Relaxed crystal structures

LiBa4CuO4(CO3)2 (I-42m), relaxed in r2SCAN+U:
{"group": "I-42m", "cell": {"a": 5.763, "c": 15.252}, "sites": [["Li", "2a", 0, 0, 0], ["Ba", "8h", 0, 0.5, 0.1178], ["Cu", "2b", 0, 0, 0.5], ["C", "4e", 0, 0, 0.2264], ["O", "4e", 0, 0, 0.1411], ["O", "8i", 0.1381, 0.1381, 0.2669], ["O", "8i", 0.2277, 0.2277, 0.5015]]}

LiBa2ScO4 (P4/mmm), relaxed in r2SCAN+U:
{"group": "P4/mmm", "cell": {"a": 4.122, "c": 8}, "sites": [["Ba", "2g", 0, 0, 0.2725], ["Li", "1c", 0.5, 0.5, 0], ["Sc", "1d", 0.5, 0.5, 0.5], ["O", "2e", 0, 0.5, 0.5], ["O", "2h", 0.5, 0.5, 0.2203]]}
